Relaxed surfaces of Ag14Te (P4/nmm)

Miller indices refer to the conventional cell with roughly a = 4.1 Å, c = 32.2 Å. A slab's termination, or an adsorbate's site, needn't be the most stable one. Unless it was free, the lattice is the bulk crystal's, which may come from another functional.

A (116) slab (112 Ag and 8 Te atoms), relaxed in r2SCAN+rVV10 with the first 44 atoms held:
120
Lattice="5.824 0 0 0 36.7247 0 0 0 24.3734" pbc="T T F"
Ag 0 0.754 10.415
Ag 2.912 0.754 10.415
Ag 0 19.214 10.468
Ag 2.912 19.214 10.468
Ag 1.456 35.02 10.741
Ag 4.368 35.022 10.742
Te 1.456 16.678 10.752
Ag 0 14.206 11.07
Ag 2.912 14.206 11.07
Ag 0 32.568 11.07
Ag 2.912 32.568 11.07
Te 1.456 11.735 11.389
Ag 1.456 30.117 11.399
Ag 4.368 30.115 11.398
Ag 0 9.199 11.672
Ag 2.912 9.199 11.672
Ag 0 27.659 11.725
Ag 2.912 27.659 11.725
Ag 1.456 6.743 11.999
Ag 4.368 6.739 11.998
Ag 4.368 25.198 12.05
Ag 1.456 25.2 12.051
Ag 0 4.28 12.323
Ag 2.912 4.28 12.323
Ag 0 22.747 12.379
Ag 2.912 22.747 12.379
Ag 1.456 1.829 12.652
Ag 4.368 1.827 12.651
Ag 1.456 20.287 12.704
Ag 4.368 20.284 12.703
Ag 0 17.828 13.03
Ag 2.912 17.828 13.03
Ag 0 36.093 12.977
Ag 2.912 36.093 12.977
Te 4.368 15.292 13.313
Ag 1.456 33.637 13.304
Ag 4.368 33.635 13.303
Ag 0 12.821 13.632
Ag 2.912 12.821 13.632
Ag 0 31.183 13.632
Ag 2.912 31.183 13.632
Te 4.368 10.349 13.95
Ag 1.456 28.729 13.96
Ag 4.368 28.731 13.961
Ag 2.913 6.971 7.342
Ag 5.823 6.971 7.342
Ag 0.004 25.489 7.382
Ag 2.908 25.489 7.382
Ag 1.456 4.538 7.576
Ag 4.368 4.54 7.572
Ag 1.456 23.073 7.625
Ag 4.368 23.083 7.623
Ag 2.913 2.101 7.888
Ag 5.823 2.101 7.888
Ag 0.038 20.686 7.926
Ag 2.874 20.686 7.926
Te 4.368 18.339 7.991
Ag 1.456 36.381 8.198
Ag 4.368 36.382 8.194
Ag 0.001 33.941 8.515
Ag 2.911 33.941 8.515
Te 4.368 13.375 8.613
Ag 2.963 15.792 8.597
Ag 5.773 15.792 8.597
Ag 1.456 31.508 8.845
Ag 4.368 31.504 8.844
Ag 0.005 29.075 9.147
Ag 2.907 29.075 9.147
Ag 2.987 10.704 9.208
Ag 5.749 10.704 9.208
Ag 1.456 8.244 9.4
Ag 4.368 8.221 9.409
Ag 1.456 26.657 9.482
Ag 4.368 26.67 9.475
Ag 0.003 5.686 9.806
Ag 2.909 5.686 9.806
Ag 2.918 24.157 9.861
Ag 5.818 24.157 9.861
Ag 1.456 3.215 10.11
Ag 4.368 3.211 10.108
Ag 1.456 21.687 10.172
Ag 4.368 21.684 10.186
Ag 0.034 7.88 14.289
Ag 2.878 7.88 14.289
Ag 0.002 26.272 14.265
Ag 2.91 26.272 14.265
Ag 1.456 5.371 14.498
Ag 4.368 5.389 14.5
Ag 1.456 23.789 14.571
Ag 4.368 23.792 14.566
Ag 0.005 2.833 14.872
Ag 2.907 2.833 14.872
Ag 0.001 21.261 14.968
Ag 2.911 21.261 14.968
Ag 1.456 0.416 15.231
Ag 4.368 0.427 15.23
Ag 1.456 18.826 15.289
Ag 4.368 18.814 15.286
Ag 0.076 16.346 15.483
Ag 2.836 16.346 15.483
Ag 2.913 34.714 15.529
Ag 5.823 34.714 15.529
Ag 4.368 32.273 15.849
Ag 1.456 32.275 15.851
Ag 0.048 11.227 16.11
Ag 2.864 11.227 16.11
Te 1.456 13.642 16.076
Ag 0 29.831 16.18
Ag 2.912 29.831 16.18
Ag 1.456 27.386 16.494
Ag 4.368 27.389 16.49
Ag 2.955 6.386 16.784
Ag 5.781 6.386 16.784
Te 1.456 8.717 16.821
Ag 2.915 24.956 16.796
Ag 5.821 24.956 16.796
Ag 4.368 4.001 16.947
Ag 1.456 3.98 16.962
Ag 1.456 22.522 17.04
Ag 4.368 22.519 17.032
